Relaxed structures from a DFT study of Ti(OiPr)4 adsorbed on hydroxylated monoclinic HfO2(-111), with 2.3 terminal OH and 2.3 bridging OH per nm²

They can include metastable forms and reference structures, such as a clean host or a free molecule. Learned potentials proposed many of the starting structures, and made any amorphous part.

A slab (C12H44Hf48O108Ti), relaxed in r2SCAN+rVV10 with the first 60 atoms held:
213
Lattice="14.5298 0 0 -5.9445 12.018 0 0 0 35" pbc="T T F"
H 2.377 3.76 5
H 9.642 3.76 5
H -0.596 9.769 5
H 6.669 9.769 5
O 3.038 3.335 5.553
O 10.303 3.335 5.553
O 0.065 9.344 5.553
O 7.33 9.344 5.553
H 4.508 4.306 5.786
H 11.773 4.306 5.786
H 1.536 10.315 5.786
H 8.801 10.315 5.786
O -1.937 4.688 6.192
O 5.328 4.688 6.192
O -4.909 10.697 6.192
O 2.356 10.697 6.192
O 6.383 1.025 6.715
O 13.647 1.025 6.715
O 3.41 7.034 6.715
O 10.675 7.034 6.715
O 0.897 4.344 6.889
O 8.162 4.344 6.889
O -2.075 10.353 6.889
O 5.19 10.353 6.889
O 2.512 0.836 7.306
O 9.777 0.836 7.306
Hf -0.877 3.189 7.261
Hf 6.388 3.189 7.261
O -0.461 6.845 7.306
O 6.804 6.845 7.306
Hf -3.849 9.198 7.261
Hf 3.416 9.198 7.261
Hf 4.537 0.309 7.466
Hf 11.802 0.309 7.466
O 4.497 2.43 7.526
O 11.762 2.43 7.526
Hf 2.509 2.982 7.482
Hf 9.774 2.982 7.482
Hf 1.565 6.318 7.466
Hf 8.83 6.318 7.466
O 1.525 8.439 7.526
O 8.79 8.439 7.526
Hf -0.463 8.991 7.482
Hf 6.802 8.991 7.482
Hf 0.645 0.096 7.785
Hf 7.91 0.096 7.785
Hf -2.327 6.104 7.785
Hf 4.938 6.104 7.785
O 3.116 4.888 8.185
O 10.381 4.888 8.185
O 0.143 10.897 8.185
O 7.408 10.897 8.185
O 0.657 2.218 8.376
O 7.922 2.218 8.376
O -2.315 8.227 8.376
O 4.95 8.227 8.376
O -1.284 4.466 8.727
O 5.981 4.466 8.727
O -4.257 10.475 8.727
O 3.008 10.475 8.727
O 4.593 0.526 9.429
O 11.866 0.53 9.446
O 1.607 6.51 9.425
O 8.903 6.524 9.434
O 2.803 2.793 9.797
O 10.095 2.788 9.806
O -0.18 8.791 9.769
O 7.103 8.799 9.792
O 7.6 0.167 9.932
O -2.646 6.152 9.945
O 4.625 6.162 9.932
O 0.329 0.157 9.955
Hf 2.767 4.931 10.287
Hf 10.043 4.923 10.293
Hf -0.22 10.947 10.285
Hf 7.05 10.967 10.329
Hf 8.197 2.11 10.53
Hf -2.057 8.107 10.535
Hf 5.217 8.112 10.532
Hf 0.923 2.104 10.6
O 0.879 4.227 10.627
O 8.148 4.233 10.58
O 3.205 8.593 10.647
O -2.1 10.238 10.6
O 5.168 10.232 10.603
O -1.089 2.583 10.701
O 6.19 2.59 10.687
Hf 6.142 4.716 10.741
O -4.06 8.591 10.685
Hf 3.16 10.719 10.739
Hf -1.12 4.7 10.758
Hf -4.107 10.729 10.753
Hf 1.327 7.9 10.95
Hf 11.586 1.843 11.045
Hf 4.301 1.886 10.983
Hf 8.588 7.885 10.979
O -0.539 6.651 11.349
O 6.738 6.657 11.338
O 2.442 0.657 11.356
O 9.7 0.65 11.361
O 4.261 4.039 11.506
O 1.266 10.048 11.458
O 8.542 10.035 11.52
O 11.525 4.025 11.56
O 5.438 0.289 11.837
O 2.489 6.307 11.815
O 12.663 0.252 11.913
O 9.726 6.259 11.863
O 1.019 2.333 12.627
O 8.367 2.388 12.56
O 5.337 8.331 12.562
O -1.911 8.36 12.558
O 6.435 4.583 12.911
O 3.381 10.537 12.867
O -3.837 10.594 12.913
O -0.833 4.575 12.97
O 0.995 7.986 13.025
O 3.971 1.942 13.081
O 8.249 7.933 13.08
O 11.238 1.93 13.186
Hf 2.085 0.728 13.502
Hf 9.355 0.676 13.461
Hf -0.838 6.745 13.479
Hf 6.44 6.708 13.486
O -0.416 10.4 13.725
Hf 5.483 0.502 13.798
Hf 4.577 3.835 13.801
Hf 11.865 3.846 13.803
O 2.6 4.416 13.808
Hf 2.583 6.548 13.76
Hf 9.814 6.513 13.811
Hf 1.561 9.845 13.778
Hf 8.845 9.837 13.805
O 9.887 4.377 13.918
O 6.852 10.36 13.858
Hf 12.714 0.443 14.005
Hf 7.947 3.633 14.035
O -2.692 5.987 13.987
O 4.587 5.972 13.968
Hf 4.935 9.601 14.04
Hf -2.304 9.656 14.021
O -5.687 11.954 14.044
O 1.564 11.99 13.962
Hf 0.724 3.729 14.188
O 6.192 2.477 14.408
O -4.056 8.47 14.399
O 3.182 8.48 14.442
O -1.053 2.43 14.531
O 0.75 5.917 14.459
O 4.84 11.69 14.464
O 7.966 5.787 14.565
O -2.29 11.8 14.563
O 1.861 2.108 15.053
O 8.975 2.083 15.103
O 6.034 8.074 15.081
O -1.225 8.154 15.085
H 9.8 2.363 15.529
H 2.665 2.483 15.485
H 6.858 8.437 15.483
H -0.4 8.544 15.481
O 8.383 9.38 15.746
O 1.041 9.496 15.723
O 4.097 3.481 15.758
O 11.718 3.563 15.857
O 12.419 0.763 16.15
H 4.794 3.031 16.243
O 0.07 3.995 16.21
H 9.087 8.915 16.205
H 1.717 9.042 16.233
H 11.283 4.122 16.505
H 1.207 5.652 16.545
H 4.817 10.342 16.534
H -4.653 11.946 16.516
H 6.618 10.199 16.59
Ti -1.108 2.419 16.659
H 9.706 0.448 16.792
H -1.131 6.251 16.923
C 0.593 4.977 17.144
C 5.733 10.604 17.079
C 11.785 0.092 17.26
O 0.196 1.415 17.348
H 2.842 1.658 17.427
C 1.115 0.356 17.512
C 10.425 0.691 17.573
H 10.486 1.774 17.679
H 2.345 3.861 17.69
C -0.546 5.793 17.724
H 8.235 10.845 17.962
H 3.15 0.068 18.139
H 12.45 0.257 18.116
C 2.427 0.884 18.069
H 5.642 10.125 18.056
O 12.612 2.907 18.218
C 1.485 4.321 18.176
H -1.2 5.171 18.334
H -0.142 6.595 18.346
C -5.417 11.299 18.414
H 10.056 0.277 18.516
H -4.677 10.511 18.574
H 0.951 3.561 18.741
H 1.852 5.081 18.87
H 2.277 1.302 19.068
H -5.68 11.722 19.387
H 10.371 3.473 19.467
H 11.968 1.585 19.626
C 12.352 2.614 19.575
H -0.139 2.052 20.003
H 11.623 4.59 20.04
C 11.27 3.557 20.08
C -0.917 2.692 20.42
H -0.544 3.718 20.459
H 11.006 3.323 21.113
H -1.13 2.365 21.439

A slab (C12H44Hf48O108Ti), relaxed in r2SCAN+rVV10 with the first 60 atoms held:
213
Lattice="14.5298 0 0 -5.9445 12.018 0 0 0 35" pbc="T T F"
H 2.377 3.76 5
H 9.642 3.76 5
H -0.596 9.769 5
H 6.669 9.769 5
O 3.038 3.335 5.553
O 10.303 3.335 5.553
O 0.065 9.344 5.553
O 7.33 9.344 5.553
H 4.508 4.306 5.786
H 11.773 4.306 5.786
H 1.536 10.315 5.786
H 8.801 10.315 5.786
O -1.937 4.688 6.192
O 5.328 4.688 6.192
O -4.909 10.697 6.192
O 2.356 10.697 6.192
O 6.383 1.025 6.715
O 13.647 1.025 6.715
O 3.41 7.034 6.715
O 10.675 7.034 6.715
O 0.897 4.344 6.889
O 8.162 4.344 6.889
O -2.075 10.353 6.889
O 5.19 10.353 6.889
O 2.512 0.836 7.306
O 9.777 0.836 7.306
Hf -0.877 3.189 7.261
Hf 6.388 3.189 7.261
O -0.461 6.845 7.306
O 6.804 6.845 7.306
Hf -3.849 9.198 7.261
Hf 3.416 9.198 7.261
Hf 4.537 0.309 7.466
Hf 11.802 0.309 7.466
O 4.497 2.43 7.526
O 11.762 2.43 7.526
Hf 2.509 2.982 7.482
Hf 9.774 2.982 7.482
Hf 1.565 6.318 7.466
Hf 8.83 6.318 7.466
O 1.525 8.439 7.526
O 8.79 8.439 7.526
Hf -0.463 8.991 7.482
Hf 6.802 8.991 7.482
Hf 0.645 0.096 7.785
Hf 7.91 0.096 7.785
Hf -2.327 6.104 7.785
Hf 4.938 6.104 7.785
O 3.116 4.888 8.185
O 10.381 4.888 8.185
O 0.143 10.897 8.185
O 7.408 10.897 8.185
O 0.657 2.218 8.376
O 7.922 2.218 8.376
O -2.315 8.227 8.376
O 4.95 8.227 8.376
O -1.284 4.466 8.727
O 5.981 4.466 8.727
O -4.257 10.475 8.727
O 3.008 10.475 8.727
O 4.609 0.514 9.436
O 11.844 0.501 9.426
O 1.623 6.535 9.442
O 8.884 6.534 9.428
O 2.81 2.786 9.79
O 10.056 2.78 9.77
O -0.143 8.8 9.806
O 7.095 8.804 9.799
O 7.591 0.142 9.945
O 0.333 0.154 9.931
O -2.638 6.176 9.931
O 4.623 6.166 9.955
Hf 10.016 4.938 10.285
Hf 2.759 4.954 10.325
Hf -0.194 10.934 10.295
Hf 7.059 10.941 10.288
Hf 0.925 2.1 10.529
Hf 8.178 2.097 10.536
Hf -2.04 8.12 10.531
O -1.089 2.584 10.646
O 0.875 4.222 10.608
O 8.138 4.227 10.605
Hf 5.214 8.115 10.603
O -2.088 10.243 10.586
O 5.171 10.237 10.627
O 6.176 2.58 10.68
Hf -1.134 4.711 10.737
O -4.046 8.602 10.687
O 3.203 8.593 10.696
Hf -4.094 10.728 10.745
Hf 6.129 4.718 10.754
Hf 3.172 10.708 10.758
Hf 4.296 1.875 10.982
Hf 11.564 1.89 10.95
Hf 1.348 7.851 11.038
Hf 8.595 7.899 10.981
O 2.446 0.647 11.347
O 9.697 0.639 11.353
O -0.539 6.662 11.359
O 6.733 6.67 11.357
O 4.25 4.021 11.515
O 11.503 4.037 11.456
O 8.556 10.053 11.507
O 1.288 10.035 11.565
O 12.726 0.298 11.817
O 9.734 6.302 11.832
O 5.439 0.253 11.869
O 2.434 6.265 11.894
O 1.038 2.309 12.558
O 8.31 2.337 12.562
O 5.305 8.35 12.632
O -1.874 8.396 12.565
O -0.92 4.535 12.862
O 6.401 4.581 12.91
O -3.804 10.596 12.921
O 11.226 1.973 13.025
O 3.458 10.579 12.979
O 3.955 1.921 13.084
O 8.268 7.958 13.077
O 1.003 7.935 13.173
Hf 2.145 0.705 13.5
Hf 9.398 0.731 13.481
Hf -0.882 6.686 13.462
Hf 6.379 6.743 13.496
O 9.818 4.39 13.712
Hf 5.521 0.505 13.82
Hf 12.816 0.539 13.764
Hf 4.548 3.827 13.811
Hf 11.794 3.836 13.774
O 2.555 4.347 13.821
Hf 9.778 6.514 13.792
Hf 1.623 9.845 13.804
Hf 8.865 9.848 13.807
O 6.886 10.427 13.812
O -0.353 10.385 13.922
Hf 0.638 3.595 14.014
Hf 7.93 3.65 14.016
O 4.556 5.942 14.018
O -2.729 5.981 13.965
Hf 2.492 6.447 13.981
Hf -2.292 9.638 14.043
O -5.652 11.985 13.982
O 1.602 11.985 14.016
Hf 5.009 9.738 14.209
O -1.117 2.477 14.432
O 6.17 2.466 14.414
O -4.046 8.489 14.417
O 0.557 5.68 14.454
O 7.956 5.798 14.544
O 3.231 8.419 14.541
O 5.043 11.926 14.474
O -2.271 11.799 14.575
O 1.727 2.103 15.092
O 9.016 2.154 15.075
O -1.249 8.084 15.113
O 6.159 8.127 15.053
H 2.551 2.49 15.488
H 9.84 2.544 15.474
H -0.411 8.373 15.511
H 6.968 8.499 15.484
O 4.029 3.394 15.743
O 11.269 3.488 15.719
O 1.401 9.444 15.846
O 8.379 9.487 15.762
O 2.302 6.634 16.144
H 4.718 2.937 16.232
H 11.947 3.042 16.233
H 9.074 9.035 16.248
O 4.247 10.019 16.202
H 6.001 5.686 16.319
H 1.597 4.741 16.418
H 0.917 9.994 16.466
H 8.838 0.259 16.556
H 5.304 11.711 16.627
H -0.329 6.281 16.679
Ti 3.144 8.36 16.664
C 1.717 5.651 17.021
C 4.59 11.065 17.14
O 4.57 7.527 17.33
C 6.193 5.748 17.388
C 0.357 6.117 17.506
C 3.356 11.886 17.462
H 7.258 5.584 17.564
H 6.544 7.85 17.588
H 3.591 4.94 17.77
H 5.631 4.958 17.889
C 5.784 7.123 17.904
H 2.627 11.282 18
H 9.574 0.72 18.089
H 0.468 7.05 18.059
H 6.155 9.944 18.112
C 2.642 5.292 18.164
H -0.075 5.371 18.178
O 2.374 8.797 18.239
C 5.257 10.504 18.378
H 0.435 10.688 18.421
H 2.187 4.487 18.747
H -0.249 9.067 18.675
H 2.81 6.147 18.817
H 4.578 9.849 18.923
H 5.55 11.327 19.034
C 0.385 9.842 19.112
C 5.691 7.124 19.425
C 1.776 9.294 19.407
H 4.943 6.401 19.755
H 5.425 8.107 19.81
H 2.405 10.122 19.768
H 6.655 6.837 19.852
H -0.09 10.199 20.028
H 1.107 7.391 20.197
C 1.755 8.22 20.485
H 2.761 7.832 20.648
H 1.387 8.638 21.424

A slab (C12H44Hf48O108Ti), relaxed in r2SCAN+rVV10 with the first 60 atoms held:
213
Lattice="14.5298 0 0 -5.9445 12.018 0 0 0 35" pbc="T T F"
H 2.377 3.76 5
H 9.642 3.76 5
H -0.596 9.769 5
H 6.669 9.769 5
O 3.038 3.335 5.553
O 10.303 3.335 5.553
O 0.065 9.344 5.553
O 7.33 9.344 5.553
H 4.508 4.306 5.786
H 11.773 4.306 5.786
H 1.536 10.315 5.786
H 8.801 10.315 5.786
O -1.937 4.688 6.192
O 5.328 4.688 6.192
O -4.909 10.697 6.192
O 2.356 10.697 6.192
O 6.383 1.025 6.715
O 13.647 1.025 6.715
O 3.41 7.034 6.715
O 10.675 7.034 6.715
O 0.897 4.344 6.889
O 8.162 4.344 6.889
O -2.075 10.353 6.889
O 5.19 10.353 6.889
O 2.512 0.836 7.306
O 9.777 0.836 7.306
Hf -0.877 3.189 7.261
Hf 6.388 3.189 7.261
O -0.461 6.845 7.306
O 6.804 6.845 7.306
Hf -3.849 9.198 7.261
Hf 3.416 9.198 7.261
Hf 4.537 0.309 7.466
Hf 11.802 0.309 7.466
O 4.497 2.43 7.526
O 11.762 2.43 7.526
Hf 2.509 2.982 7.482
Hf 9.774 2.982 7.482
Hf 1.565 6.318 7.466
Hf 8.83 6.318 7.466
O 1.525 8.439 7.526
O 8.79 8.439 7.526
Hf -0.463 8.991 7.482
Hf 6.802 8.991 7.482
Hf 0.645 0.096 7.785
Hf 7.91 0.096 7.785
Hf -2.327 6.104 7.785
Hf 4.938 6.104 7.785
O 3.116 4.888 8.185
O 10.381 4.888 8.185
O 0.143 10.897 8.185
O 7.408 10.897 8.185
O 0.657 2.218 8.376
O 7.922 2.218 8.376
O -2.315 8.227 8.376
O 4.95 8.227 8.376
O -1.284 4.466 8.727
O 5.981 4.466 8.727
O -4.257 10.475 8.727
O 3.008 10.475 8.727
O 4.608 0.513 9.435
O 11.846 0.502 9.427
O 1.623 6.534 9.441
O 8.884 6.534 9.429
O 2.81 2.785 9.79
O 10.058 2.781 9.771
O -0.143 8.799 9.805
O 7.095 8.804 9.8
O 7.591 0.143 9.945
O 0.332 0.153 9.932
O -2.639 6.175 9.931
O 4.623 6.167 9.955
Hf 10.017 4.938 10.285
Hf 2.759 4.953 10.323
Hf -0.195 10.934 10.293
Hf 7.059 10.942 10.29
Hf 0.924 2.099 10.531
Hf 8.179 2.098 10.536
Hf -2.04 8.118 10.531
O -1.088 2.582 10.649
O 0.876 4.221 10.607
O 8.137 4.229 10.603
Hf 5.214 8.116 10.606
O -2.089 10.242 10.584
O 5.171 10.238 10.624
O 6.176 2.582 10.68
Hf -1.133 4.709 10.737
O -4.047 8.601 10.69
O 3.203 8.595 10.698
Hf -4.094 10.727 10.744
Hf 6.13 4.721 10.754
Hf 3.175 10.711 10.757
Hf 4.296 1.875 10.981
Hf 11.563 1.888 10.954
Hf 1.348 7.849 11.034
Hf 8.593 7.897 10.983
O 2.445 0.647 11.347
O 9.697 0.641 11.353
O -0.538 6.658 11.357
O 6.73 6.672 11.36
O 4.25 4.022 11.514
O 11.505 4.037 11.459
O 8.555 10.05 11.509
O 1.288 10.036 11.563
O 12.723 0.293 11.826
O 9.731 6.3 11.834
O 5.439 0.253 11.866
O 2.436 6.264 11.891
O 1.037 2.311 12.561
O 8.312 2.342 12.559
O -1.863 8.396 12.562
O 5.306 8.356 12.636
O -0.914 4.536 12.866
O 6.4 4.585 12.909
O -3.801 10.596 12.919
O 11.226 1.975 13.028
O 3.461 10.584 12.973
O 3.954 1.922 13.08
O 8.264 7.954 13.08
O 1.003 7.933 13.167
Hf 2.144 0.705 13.501
Hf 9.395 0.735 13.485
Hf -0.88 6.683 13.463
Hf 6.374 6.744 13.505
O 9.815 4.392 13.714
Hf 5.52 0.506 13.816
Hf 12.814 0.539 13.775
Hf 4.548 3.828 13.803
Hf 11.794 3.836 13.774
O 2.555 4.35 13.819
Hf 9.775 6.51 13.794
Hf 1.624 9.849 13.783
Hf 8.871 9.844 13.803
O 6.892 10.426 13.837
O -0.353 10.387 13.915
Hf 0.639 3.597 14.019
Hf 7.927 3.651 14.016
O 4.551 5.944 14.012
O -2.729 5.979 13.962
Hf 2.493 6.451 13.977
Hf -2.289 9.636 14.038
O -5.651 11.982 13.986
O 1.6 11.986 14.012
Hf 5.009 9.75 14.215
O -1.117 2.479 14.436
O 6.171 2.465 14.406
O -4.031 8.476 14.396
O 0.562 5.687 14.466
O 3.217 8.44 14.541
O 5.036 11.932 14.478
O 7.945 5.797 14.563
O -2.27 11.8 14.574
O 1.729 2.103 15.093
O 9.011 2.162 15.075
O -1.245 8.081 15.114
O 6.135 8.123 15.062
H 2.557 2.486 15.485
H 9.836 2.567 15.461
H -0.396 8.37 15.492
H 6.944 8.458 15.514
O 4.039 3.38 15.733
O 11.259 3.482 15.715
O 1.372 9.439 15.826
O 8.436 9.441 15.752
O 2.36 6.627 16.147
H 4.725 2.908 16.212
H 11.928 3.034 16.24
H 9.135 8.965 16.209
O 4.23 10.035 16.194
H 1.789 4.683 16.342
H 0.845 10.001 16.399
H 12.221 0.09 16.608
H 9.902 0.721 16.707
Ti 3.11 8.396 16.653
H -0.193 6.221 16.761
H 6.799 10.427 16.842
C 1.861 5.566 16.99
H 7.065 6.88 17.167
C 6.157 11.217 17.232
C 4.694 10.813 17.325
C 9.751 0.009 17.515
C 0.495 5.912 17.546
O 4.524 7.663 17.472
H 2.752 11.752 17.526
H 3.807 4.978 17.664
H 7.057 8.482 17.928
H 0.075 5.042 18.056
C 2.836 5.215 18.091
C 6.841 7.423 18.087
H -0.414 8.768 18.059
O 2.278 8.87 18.221
H 4.589 10.151 18.189
H 1.248 10.647 18.162
H 6.518 11.475 18.231
H 0.592 6.716 18.273
H 9.99 0.502 18.461
C 5.389 7.224 18.49
H 2.468 4.332 18.619
H 5.218 6.147 18.614
H 2.926 6.036 18.804
C 1.367 9.764 18.814
H 7.495 7.053 18.88
C -0.006 9.135 19.003
H -0.697 9.873 19.416
H 0.052 8.296 19.698
C 5.063 7.908 19.811
H 5.342 8.964 19.782
H 3.997 7.842 20.026
H 2.929 10.688 19.984
C 1.944 10.247 20.136
H 5.62 7.433 20.621
H 1.292 10.994 20.591
H 2.046 9.405 20.824

A slab (C12H44Hf48O108Ti), relaxed in r2SCAN+rVV10 with the first 60 atoms held:
213
Lattice="14.5298 0 0 -5.9445 12.018 0 0 0 35" pbc="T T F"
H 2.377 3.76 5
H 9.642 3.76 5
H -0.596 9.769 5
H 6.669 9.769 5
O 3.038 3.335 5.553
O 10.303 3.335 5.553
O 0.065 9.344 5.553
O 7.33 9.344 5.553
H 4.508 4.306 5.786
H 11.773 4.306 5.786
H 1.536 10.315 5.786
H 8.801 10.315 5.786
O -1.937 4.688 6.192
O 5.328 4.688 6.192
O -4.909 10.697 6.192
O 2.356 10.697 6.192
O 6.383 1.025 6.715
O 13.647 1.025 6.715
O 3.41 7.034 6.715
O 10.675 7.034 6.715
O 0.897 4.344 6.889
O 8.162 4.344 6.889
O -2.075 10.353 6.889
O 5.19 10.353 6.889
O 2.512 0.836 7.306
O 9.777 0.836 7.306
Hf -0.877 3.189 7.261
Hf 6.388 3.189 7.261
O -0.461 6.845 7.306
O 6.804 6.845 7.306
Hf -3.849 9.198 7.261
Hf 3.416 9.198 7.261
Hf 4.537 0.309 7.466
Hf 11.802 0.309 7.466
O 4.497 2.43 7.526
O 11.762 2.43 7.526
Hf 2.509 2.982 7.482
Hf 9.774 2.982 7.482
Hf 1.565 6.318 7.466
Hf 8.83 6.318 7.466
O 1.525 8.439 7.526
O 8.79 8.439 7.526
Hf -0.463 8.991 7.482
Hf 6.802 8.991 7.482
Hf 0.645 0.096 7.785
Hf 7.91 0.096 7.785
Hf -2.327 6.104 7.785
Hf 4.938 6.104 7.785
O 3.116 4.888 8.185
O 10.381 4.888 8.185
O 0.143 10.897 8.185
O 7.408 10.897 8.185
O 0.657 2.218 8.376
O 7.922 2.218 8.376
O -2.315 8.227 8.376
O 4.95 8.227 8.376
O -1.284 4.466 8.727
O 5.981 4.466 8.727
O -4.257 10.475 8.727
O 3.008 10.475 8.727
O 4.604 0.515 9.426
O 11.857 0.511 9.427
O 1.63 6.536 9.447
O 8.896 6.535 9.426
O 2.81 2.794 9.786
O 10.073 2.79 9.772
O -0.141 8.798 9.807
O 7.093 8.802 9.797
O 7.59 0.147 9.948
O 0.327 0.156 9.932
O -2.638 6.171 9.934
O 4.618 6.166 9.955
Hf 10.027 4.936 10.285
Hf 2.761 4.959 10.324
Hf -0.201 10.933 10.286
Hf 7.06 10.942 10.289
Hf 0.926 2.104 10.535
Hf 8.188 2.103 10.533
Hf -2.04 8.116 10.535
O 0.878 4.229 10.597
O 8.135 4.235 10.563
Hf 5.207 8.117 10.608
O -2.096 10.237 10.562
O 5.173 10.234 10.615
O -1.078 2.587 10.673
O 6.18 2.575 10.703
Hf -1.124 4.719 10.747
Hf 6.136 4.719 10.747
O -4.047 8.595 10.696
O 3.198 8.596 10.704
Hf -4.095 10.726 10.744
Hf 3.18 10.718 10.756
Hf 4.29 1.871 10.966
Hf 11.572 1.888 10.959
Hf 1.34 7.853 11.043
Hf 8.594 7.895 10.974
O 9.716 0.65 11.328
O 2.43 0.653 11.339
O 6.728 6.673 11.343
O -0.541 6.663 11.361
O 4.249 4.025 11.522
O 11.523 4.038 11.482
O 8.551 10.047 11.501
O 1.288 10.043 11.553
O 5.367 0.228 11.842
O 12.71 0.284 11.834
O 9.721 6.285 11.834
O 2.438 6.261 11.924
O 8.408 2.408 12.531
O 1.073 2.354 12.567
O -1.854 8.41 12.559
O 5.271 8.332 12.653
O -0.851 4.575 12.903
O 6.422 4.579 12.894
O -3.817 10.597 12.909
O 11.242 1.958 13.046
O 3.504 10.603 12.957
O 3.947 1.927 13.062
O 8.256 7.948 13.065
O 0.979 7.949 13.155
Hf 2.127 0.702 13.496
Hf 9.43 0.739 13.459
Hf -0.852 6.718 13.498
Hf 6.4 6.723 13.481
O 7.521 0.051 13.702
Hf 1.602 9.932 13.732
Hf 5.493 0.526 13.787
Hf 12.794 0.521 13.789
Hf 4.566 3.82 13.77
Hf 11.824 3.842 13.784
O 9.85 4.391 13.756
Hf 9.792 6.509 13.791
Hf 8.861 9.839 13.786
O 6.87 10.407 13.814
O 2.575 4.373 13.896
O -2.716 5.977 13.933
Hf 0.663 3.608 14.048
Hf 7.958 3.651 14.009
O 4.565 5.938 13.985
Hf 2.516 6.48 13.99
Hf -2.293 9.635 14.047
O -0.356 10.405 13.954
O -5.671 11.982 13.968
Hf 5.001 9.708 14.235
O -1.096 2.474 14.425
O 6.201 2.462 14.356
O -4.063 8.481 14.379
O 7.962 5.784 14.547
O 3.052 8.563 14.512
O 0.615 5.747 14.602
O -2.298 11.805 14.559
O 5.024 11.897 14.557
O 6.183 8.064 15.047
O 1.721 2.088 15.103
O 9.009 2.128 15.075
O -1.344 8.081 15.086
H 2.574 2.429 15.484
H 9.836 2.513 15.47
H 6.998 8.424 15.47
O 4.093 3.199 15.68
O 11.29 3.462 15.72
H -0.524 8.235 15.656
O 8.416 9.486 15.748
H 6.57 0.033 15.83
O 1.772 10.365 15.843
H 4.811 2.72 16.1
H 11.964 3.001 16.228
O 2.995 6.761 16.22
H 9.118 9.034 16.223
O 4.445 9.659 16.302
O 0.812 8.099 16.396
H 3.303 4.778 16.514
H 0.768 7.138 16.454
H 6.382 10.32 16.464
Ti 2.675 8.661 16.551
H -0.822 10.178 16.637
C 1.012 11.329 16.573
H 8.631 0.618 16.898
H 0.949 5.174 17.089
C 3.066 5.641 17.131
C 5.542 10.096 17.137
H 10.814 0.124 17.183
C -0.174 10.736 17.309
C 7.85 0.132 17.478
H 6.259 8.094 17.499
H 5.135 6.013 17.56
C 1.737 5.38 17.819
H -0.755 11.544 17.759
C 5.2 11.371 17.879
H 7.26 0.905 17.977
C 4.208 5.832 18.106
C 6.002 8.988 18.064
H 0.154 10.056 18.093
H 2.361 11.515 18.235
O 2.673 8.872 18.337
H 1.428 6.223 18.434
H 6.088 11.73 18.406
H 1.829 4.5 18.46
H 6.885 9.319 18.615
H 4.415 11.197 18.614
H 4.331 4.931 18.711
H 4.025 6.677 18.773
H 5.218 8.735 18.775
H 0.331 8.171 19.23
C 2.216 9.154 19.648
H 1.843 10.187 19.635
C 1.065 8.237 20.034
H 1.432 7.234 20.258
H 4.143 9.783 20.427
H 3.778 8.065 20.667
C 3.352 9.07 20.655
H 0.572 8.623 20.928
H 2.969 9.289 21.654
